Relaxed surfaces of Sr3Bi2Si3S12 (Ia-3d)

Miller indices refer to the conventional cell with roughly a = 15.9 Å. A slab's termination, or an adsorbate's site, needn't be the most stable one. Unless it was free, the lattice is the bulk crystal's, which may come from another functional.

A (110) slab (8 Bi, 48 S, 12 Si and 12 Sr atoms), relaxed in r2SCAN+rVV10 with the first 28 atoms held:
80
Lattice="13.6003 0 0 -4.5334 12.8225 0 0 0 26.5046" pbc="T T F"
Sr 10.2 2.404 11.864
Si 1.133 4.007 11.864
S -0.978 4.36 11.895
S 3.245 8.463 11.895
Si 1.133 8.815 11.864
Sr 5.667 10.418 11.864
S 5.154 1.925 12.114
S -2.887 10.897 12.114
S 1.646 1.948 12.154
S 0.621 10.874 12.154
S 8.97 4.97 13.033
S 6.897 7.852 13.033
Bi 0 0 13.252
Bi 6.8 0 13.252
Bi -2.267 6.411 13.252
Bi 4.533 6.411 13.252
S 2.17 4.97 13.471
S 0.097 7.852 13.471
S 8.446 1.948 14.35
S 11.954 1.925 14.391
S 3.913 10.897 14.391
S 7.421 10.874 14.35
Sr 3.4 2.404 14.64
Si 7.934 4.007 14.64
S 5.822 4.36 14.61
S 10.045 8.463 14.61
Si 7.934 8.815 14.64
Sr -1.133 10.418 14.64
Bi 8.292 8.46 7.524
S 9.681 6.423 7.866
S 6.167 7.219 8.004
Bi 2.358 3.17 8.103
S 1.069 0.952 8.641
S 1.524 11.995 8.604
S 11.724 3.039 8.69
S 4.593 2.27 8.779
S -2.302 10.185 8.783
S 4.685 10.339 8.943
Sr 3.532 7.546 9.196
Sr -1.337 6.156 9.268
Si 12.811 1.532 9.424
Si 3.245 11.647 9.509
S 1.599 4.826 9.875
S 0.649 8.245 9.905
S 7.716 3.191 9.953
S 8.111 9.54 9.989
Sr -0.999 12.475 10.24
Sr 7.819 6.217 10.269
Si -3.393 9.648 10.43
Si 5.732 3.208 10.496
S 4.99 5.187 10.715
S 12.014 0.226 10.777
S 10.498 7.549 11.026
S 3.956 12.742 11.193
S -2.844 12.742 15.312
S 3.698 7.549 15.479
S 5.214 0.226 15.727
S -1.81 5.187 15.79
Si -1.068 3.208 16.009
Si 3.407 9.648 16.075
Sr 1.019 6.217 16.236
Sr 5.801 12.475 16.264
S 1.311 9.54 16.515
S 0.916 3.191 16.552
S 8.399 4.826 16.63
S 7.449 8.245 16.599
Si -3.556 11.647 16.995
Si 6.011 1.532 17.081
Sr 5.464 6.156 17.236
Sr 10.333 7.546 17.309
S -2.115 10.339 17.562
S 11.393 2.27 17.725
S 4.498 10.185 17.722
S 4.923 3.039 17.815
S 7.869 0.952 17.864
S 8.324 11.995 17.901
Bi 9.158 3.17 18.402
S -0.634 7.219 18.5
S 2.881 6.423 18.639
Bi 1.492 8.46 18.98

A (110) slab (8 Bi, 48 S, 12 Si and 12 Sr atoms), relaxed in r2SCAN+rVV10 with the first 30 atoms held:
80
Lattice="13.6003 0 0 -4.5334 12.8225 0 0 0 27.6026" pbc="T T F"
S 2.364 1.441 11.895
S -0.097 11.381 11.895
Bi 0 0 12.114
Bi 6.8 0 12.114
Bi -2.267 6.411 12.114
Bi 4.533 6.411 12.114
S 9.164 1.441 12.333
S 6.703 11.381 12.333
S 2.887 4.463 13.212
S -0.621 8.36 13.212
S -0.621 4.486 13.252
S 2.887 8.336 13.252
S 5.512 2.052 13.471
Si 3.4 2.404 13.502
Sr 7.934 4.007 13.502
Sr 7.934 8.815 13.502
Si -1.133 10.418 13.502
S -3.245 10.771 13.471
S 6.18 6.388 14.35
S 9.687 6.435 14.35
S 13.03 1.165 14.569
S 2.837 11.658 14.569
Sr 10.2 0 14.89
Si -1.133 3.206 14.89
Sr 1.133 6.411 14.89
Si 3.4 9.617 14.89
S 10.355 3.056 15.211
S 5.512 9.767 15.211
S 2.837 1.661 15.43
S -0.571 11.161 15.43
S 6.934 3.928 7.865
S 8.933 8.894 7.865
S 3.653 2.997 8.909
S -1.386 9.825 8.909
Sr 7.934 6.411 9.084
Si 5.699 3.224 9.346
Si 10.168 9.598 9.346
Sr 3.4 0 9.442
S 6.273 1.086 9.773
S -4.006 11.736 9.773
S -0.65 6.163 10.209
S 2.916 6.659 10.209
S 12.234 1.977 10.47
S 3.633 10.846 10.47
Sr 1.475 4.175 10.554
Sr 0.792 8.647 10.554
S 9.642 4.451 10.965
S 6.225 8.371 10.965
S 6.207 4.563 11.069
S 9.66 8.259 11.069
Si 10.472 2.609 11.216
Si 5.395 10.214 11.216
Sr 5.597 0.713 16.087
Sr -3.331 12.11 16.087
Si 5.707 5.625 16.232
Si 10.16 7.197 16.232
S 6.71 3.713 16.544
S 3.602 5.377 16.539
S -1.335 7.446 16.539
S 9.157 9.109 16.544
S -0.012 4.059 16.587
S 2.278 8.764 16.587
S 8.491 0.528 17.415
S 7.376 12.295 17.415
Bi 9.248 3.48 17.574
Bi 6.619 9.342 17.574
Bi 2.266 3.277 17.808
Bi 0.001 9.546 17.808
S 9.711 5.979 18.009
S 6.156 6.844 18.009
Si 12.676 1.044 18.472
Si 3.191 11.779 18.472
S 1.082 0.845 18.823
S 1.185 11.978 18.823
Sr -0.922 5.629 18.926
Sr 3.188 7.193 18.926
S 11.564 2.573 19.247
S 4.303 10.249 19.247
S 1.753 4.767 19.753
S 0.514 8.056 19.753

A (100) slab (16 Bi, 96 S, 24 Si and 24 Sr atoms), relaxed in r2SCAN+rVV10 with the first 88 atoms held:
160
Lattice="15.7043 0 0 0 15.7043 0 0 0 32.4458" pbc="T T F"
S 4.857 3.305 12.204
S 10.847 4.548 12.204
S 2.995 11.157 12.204
S 12.71 12.4 12.204
S 2.541 0.621 12.658
S 13.163 7.231 12.658
S 5.311 8.474 12.658
S 10.393 15.083 12.658
S 14.773 2.541 12.968
S 0.931 5.311 12.968
S 8.783 10.393 12.968
S 6.921 13.163 12.968
Bi 0 0 13.589
Bi 7.852 0 13.589
Si 3.926 1.963 13.589
Sr 11.778 1.963 13.589
Sr 3.926 5.889 13.589
Si 11.778 5.889 13.589
Bi 0 7.852 13.589
Bi 7.852 7.852 13.589
Si 3.926 9.815 13.589
Sr 11.778 9.815 13.589
Sr 3.926 13.741 13.589
Si 11.778 13.741 13.589
S 8.783 2.541 14.211
S 6.921 5.311 14.211
S 14.773 10.393 14.211
S 0.931 13.163 14.211
S 5.311 0.621 14.52
S 10.393 7.231 14.52
S 2.541 8.474 14.52
S 13.163 15.083 14.52
S 2.995 3.305 14.974
S 12.71 4.548 14.974
S 4.857 11.157 14.974
S 10.847 12.4 14.974
Sr 0 3.926 15.552
Si 7.852 3.926 15.552
Si 0 11.778 15.552
Sr 7.852 11.778 15.552
S 0.621 0.931 16.13
S 15.083 6.921 16.13
S 7.231 8.783 16.13
S 8.474 14.773 16.13
S 11.157 1.385 16.584
S 4.548 6.467 16.584
S 12.4 9.237 16.584
S 3.305 14.319 16.584
S 6.467 2.995 16.894
S 9.237 4.857 16.894
S 1.385 10.847 16.894
S 14.319 12.71 16.894
Si 1.963 0 17.515
Sr 5.889 0 17.515
Si 9.815 0 17.515
Sr 13.741 0 17.515
Bi 3.926 3.926 17.515
Bi 11.778 3.926 17.515
Sr 1.963 7.852 17.515
Si 5.889 7.852 17.515
Sr 9.815 7.852 17.515
Si 13.741 7.852 17.515
Bi 3.926 11.778 17.515
Bi 11.778 11.778 17.515
S 14.319 2.995 18.137
S 1.385 4.857 18.137
S 9.237 10.847 18.137
S 6.467 12.71 18.137
S 3.305 1.385 18.446
S 12.4 6.467 18.446
S 4.548 9.237 18.446
S 11.157 14.319 18.446
S 8.474 0.931 18.9
S 7.231 6.921 18.9
S 15.083 8.783 18.9
S 0.621 14.773 18.9
Si 0 3.926 19.478
Sr 7.852 3.926 19.478
Sr 0 11.778 19.478
Si 7.852 11.778 19.478
S 10.847 3.305 20.056
S 4.857 4.548 20.056
S 12.71 11.157 20.056
S 2.995 12.4 20.056
S 13.163 0.621 20.51
S 2.541 7.231 20.51
S 10.393 8.474 20.51
S 5.311 15.083 20.51
S 15.057 0.958 8.203
S 0.647 6.894 8.203
Sr 0 3.926 8.285
S 8.414 8.865 8.254
S 7.29 14.691 8.254
S 3.183 9.322 8.688
S 12.522 14.234 8.688
S 4.727 1.376 8.786
S 10.977 6.476 8.786
Si 13.768 0.041 9.612
Bi 4.659 3.875 9.611
Bi 11.046 3.977 9.611
Si 1.936 7.811 9.612
Si 9.619 7.937 9.603
Si 6.085 15.62 9.603
Sr 5.836 8.005 9.668
Sr 9.869 15.551 9.668
Sr 1.969 0.452 9.766
Sr 13.735 7.4 9.766
Bi 4.177 11.7 9.895
Bi 11.528 11.856 9.895
S 6.526 10.857 10.256
S 9.179 12.7 10.256
S 1.57 3.201 10.477
S 14.134 4.651 10.477
S 12.37 1.316 10.572
S 3.335 6.537 10.572
S 11.19 9.211 10.571
S 4.514 14.346 10.571
S 0.451 8.858 10.949
S 15.254 14.698 10.949
S 7.398 0.941 11.042
S 8.306 6.911 11.042
Si 0 3.926 11.637
Sr 7.852 3.926 11.634
Si 7.852 11.778 11.689
Sr 0 11.778 11.812
S 6.859 10.389 20.738
S 8.845 13.167 20.738
S 0.991 2.608 20.81
S 14.713 5.244 20.81
Bi 8.079 0.053 21.337
Bi 0.196 0.15 21.297
Bi 15.508 7.702 21.297
Bi 7.625 7.799 21.337
Si 11.845 2.014 21.507
Sr 3.833 2.089 21.529
Si 3.859 5.838 21.507
Sr 11.871 5.763 21.529
Si 11.7 9.819 21.485
Sr 3.891 9.9 21.453
Si 4.004 13.738 21.485
Sr 11.813 13.656 21.453
S 0.933 10.294 21.927
S 14.772 13.263 21.927
S 6.893 2.464 21.952
S 8.812 5.389 21.952
S 10.432 0.536 22.379
S 5.272 7.317 22.379
S 13.12 8.501 22.439
S 2.585 15.055 22.439
S 10.786 11.06 22.935
S 4.919 12.496 22.935
S 12.543 3.201 22.999
S 3.161 4.652 22.999
Sr 7.852 11.778 23.016
Si 7.852 3.926 23.133
Si 0 11.778 23.094
S 8.804 3.379 24.905
S 6.9 4.473 24.905
S 14.78 11.194 24.878
S 0.924 12.362 24.878

A (211) slab (16 Bi, 96 S, 24 Si and 24 Sr atoms), relaxed in r2SCAN+rVV10 with the first 88 atoms held:
160
Lattice="13.6003 0 0 0 22.2092 0 0 0 30.8973" pbc="T T F"
S 11.904 13.341 12.036
S 5.104 19.973 12.036
S 7.421 4.414 12.3
S 3.913 4.454 12.323
S 0.621 6.691 12.3
S 10.713 6.65 12.323
S 0.978 15.299 12.426
S 7.779 18.014 12.426
S 6.897 1.138 12.67
S 0.097 9.966 12.67
Sr 12.467 4.164 12.779
Sr 5.667 6.94 12.779
Si 12.467 15.269 12.779
Si 5.667 18.045 12.779
S 0.097 1.358 13.05
S 6.897 9.747 13.05
S 5.822 13.56 13.431
S 12.622 19.754 13.431
Bi 4.533 0 13.58
Bi 11.334 0 13.58
Si 7.934 2.776 13.58
Si 1.133 8.328 13.58
Bi 4.533 11.105 13.58
Bi 11.334 11.105 13.58
Si 7.934 13.881 13.58
Si 1.133 19.433 13.58
S 10.045 2.455 13.73
S 3.245 8.649 13.73
S 2.17 12.462 14.111
S 8.97 20.852 14.111
Si 3.4 4.164 14.382
Si 10.2 6.94 14.382
Sr 3.4 15.269 14.382
Sr 10.2 18.045 14.382
S 8.97 12.243 14.491
S 2.17 21.071 14.491
S 1.288 4.195 14.735
S 8.088 6.91 14.735
S 11.954 15.559 14.838
S 5.154 17.755 14.838
S 8.446 15.518 14.861
S 1.646 17.795 14.861
S 3.963 2.236 15.125
S 10.763 8.868 15.125
S 11.237 5.333 15.345
S 4.436 5.771 15.345
S 7.371 3.097 15.621
S 0.571 8.008 15.621
S 12.622 12.203 15.782
S 5.822 21.111 15.782
Sr 1.133 1.388 15.985
Sr 7.934 9.717 15.985
Si 1.133 12.493 15.985
Si 7.934 20.821 15.985
S 11.904 0.219 16.289
S 5.104 10.886 16.289
Sr 10.2 2.776 16.786
Bi 0 5.552 16.786
Bi 6.8 5.552 16.786
Sr 3.4 8.328 16.786
Sr 10.2 13.881 16.786
S 1.646 14.421 16.763
S 5.154 14.421 16.809
Bi 0 16.657 16.786
Bi 6.8 16.657 16.786
S 8.446 18.893 16.763
S 11.954 18.893 16.809
Sr 3.4 19.433 16.786
S 8.496 0.219 17.283
S 1.696 10.886 17.283
Sr 5.667 1.388 17.587
Sr 12.467 9.717 17.587
Si 5.667 12.493 17.587
Si 12.467 20.821 17.587
S 7.779 12.203 17.79
S 0.978 21.111 17.79
S 13.03 3.097 17.951
S 6.229 8.008 17.951
S 9.164 5.333 18.227
S 2.364 5.771 18.227
S 2.837 2.236 18.448
S 9.638 8.868 18.448
S 11.954 15.518 18.711
S 8.446 15.559 18.735
S 1.646 17.755 18.735
S 5.154 17.795 18.711
S 5.512 4.195 18.838
S 12.312 6.91 18.838
S 4.158 11.033 8.086
S 11.149 20.804 8.07
S 8.066 0.077 8.915
Si 10.214 0.068 9.187
S 1.012 10.07 9.292
S 10.889 2.033 9.417
Si 3.115 10.007 9.525
S 7.553 11.028 9.649
S 0.547 0.099 9.732
Bi 9.577 6.341 9.951
Sr 5.624 12.924 10.036
Sr 8.238 2.722 10.087
S 3.886 8.066 10.171
Sr 2.999 20.924 10.158
Sr 12.686 19.796 10.382
S 0.682 3.497 10.466
S 7.558 7.72 10.489
Sr 12.415 8.489 10.505
Bi 2.404 5.751 10.683
Bi 8.899 16.363 10.773
Si 1.141 1.511 11.158
Si 8.028 9.747 11.157
S 3.554 11.465 11.204
S 10.5 21.317 11.232
Sr 0.92 12.498 11.285
S 3.289 1.245 11.418
S 10.15 10.036 11.422
Sr 7.759 20.898 11.377
S 8.499 14.01 11.498
S 1.674 18.91 11.622
S 4.813 16.544 11.66
S 11.308 16.846 11.675
S 4.492 21.263 19.02
S 11.56 12.066 19.189
Sr 10.115 18.034 19.235
Si 3.379 4.159 19.301
Si 10.172 6.959 19.295
Sr 3.472 15.495 19.439
S 4.505 12.601 19.472
S 11.442 20.767 19.5
Bi 2.25 11.313 19.739
Bi 9.224 21.995 19.739
S 10.089 2.305 19.768
S 3.405 8.793 19.802
Si 12.564 13.816 19.849
Si 5.415 19.573 19.916
Bi 1.858 0.267 19.993
Si 12.266 2.792 19.978
Si 5.501 8.29 19.986
Bi 8.786 10.94 19.981
S 1.081 13.658 19.962
S 7.426 19.738 20.474
Sr 7.771 5.028 20.767
Sr 0.871 5.979 20.752
Si 8.066 15.264 20.84
S 13.2 1.096 20.869
S 6.52 10.051 20.909
Si 1.275 17.792 20.852
S 12.74 18.157 21.131
S 2.948 4.105 21.296
S 12.225 4.333 21.31
S 9.744 7.025 21.291
S 5.64 6.815 21.381
S 6.071 15.561 21.389
S 8.68 13.338 21.54
S 2.258 19.698 21.491
S 4.258 19.193 21.761
S 12.061 13.995 21.923
S 9.298 16.793 21.864
Sr 5.978 12.781 21.995
S 2.014 16.262 21.954
Bi 11.765 16.343 22.688
